Relaxed crystal structures

CaAlOsO5 (C2/c), relaxed in r2SCAN:
{"group": "C2/c", "cell": {"a": 6.667, "b": 8.883, "c": 7.197, "beta": 114.77}, "sites": [["Ca", "4e", 0, 0.8343, 0.25], ["Al", "4e", 0, 0.187, 0.25], ["Os", "4b", 0, 0.5, 0], ["O", "4e", 0, 0.5694, 0.25], ["O", "8f", 0.192, 0.0603, 0.418], ["O", "8f", 0.1066, 0.2964, 0.1085]]}

CaOsSiO5 (C2/c), relaxed in r2SCAN:
{"group": "C2/c", "cell": {"a": 6.627, "b": 8.753, "c": 7.103, "beta": 114.14}, "sites": [["Ca", "4e", 0, 0.8373, 0.25], ["Si", "4e", 0, 0.1843, 0.25], ["Os", "4b", 0, 0.5, 0], ["O", "4e", 0, 0.5666, 0.25], ["O", "8f", 0.1773, 0.0687, 0.4156], ["O", "8f", 0.114, 0.2874, 0.1267]]}

CaGeOsO5 (C2/c), relaxed in r2SCAN:
{"group": "C2/c", "cell": {"a": 6.759, "b": 8.909, "c": 7.177, "beta": 114.17}, "sites": [["Ca", "4e", 0, 0.8331, 0.25], ["Ge", "4e", 0, 0.1844, 0.25], ["Os", "4b", 0, 0.5, 0], ["O", "4e", 0, 0.562, 0.25], ["O", "8f", 0.1812, 0.0584, 0.4255], ["O", "8f", 0.1183, 0.2903, 0.1151]]}

Ca2MnOsO6 (P21/c), relaxed in r2SCAN:
{"group": "P2_1/c", "cell": {"a": 8.017, "b": 5.276, "c": 5.368, "beta": 89.69}, "sites": [["Ca", "4e", 0.2749, 0.9857, 0.0449], ["Os", "2c", 0, 0.5, 0], ["Mn", "2d", 0.5, 0.5, 0], ["O", "4e", 0.2324, 0.0954, 0.4723], ["O", "4e", 0.0599, 0.704, 0.293], ["O", "4e", 0.4651, 0.7139, 0.2849]]}

Ca2FeOsO6 (P21/m), relaxed in r2SCAN:
{"group": "P2_1/m", "cell": {"a": 5.386, "b": 7.578, "c": 5.569, "beta": 90}, "sites": [["Ca", "2e", 0.0174, 0.25, 0.565], ["Ca", "2e", 0.4942, 0.25, 0.0481], ["Fe", "2a", 0, 0, 0], ["Os", "2d", 0.5, 0, 0.5], ["O", "2e", 0.5959, 0.25, 0.4722], ["O", "2e", 0.9171, 0.25, 0.976], ["O", "4f", 0.2076, 0.0469, 0.3038], ["O", "4f", 0.3075, 0.0476, 0.7895]]}

CaGeOsO5 (C2/c), relaxed in PBEsol:
{"group": "C2/c", "cell": {"a": 6.778, "b": 8.84, "c": 7.186, "beta": 114.28}, "sites": [["Ca", "4e", 0, 0.8303, 0.25], ["Ge", "4e", 0, 0.1838, 0.25], ["Os", "4b", 0, 0.5, 0], ["O", "4e", 0, 0.5474, 0.25], ["O", "8f", 0.1816, 0.054, 0.4226], ["O", "8f", 0.1182, 0.2875, 0.1101]]}

Ca2CuOsO6 (P21/c), relaxed in r2SCAN:
{"group": "P2_1/n", "cell": {"a": 5.396, "b": 5.668, "c": 7.444, "beta": 89.6}, "sites": [["Ca", "4e", 0.9858, 0.066, 0.2482], ["Cu", "2c", 0, 0.5, 0], ["Os", "2b", 0.5, 0, 0], ["O", "4e", 0.098, 0.4692, 0.251], ["O", "4e", 0.6761, 0.284, 0.0534], ["O", "4e", 0.2077, 0.1838, 0.9525]]}

Ca2MnOsO6 (P21/c), relaxed in r2SCAN:
{"group": "P2_1/n", "cell": {"a": 5.368, "b": 5.526, "c": 7.532, "beta": 90.26}, "sites": [["Ca", "4e", 0.9875, 0.053, 0.25], ["Mn", "2c", 0, 0.5, 0], ["Os", "2b", 0.5, 0, 0], ["O", "4e", 0.0885, 0.4747, 0.2468], ["O", "4e", 0.7006, 0.2921, 0.0462], ["O", "4e", 0.2062, 0.204, 0.9532]]}
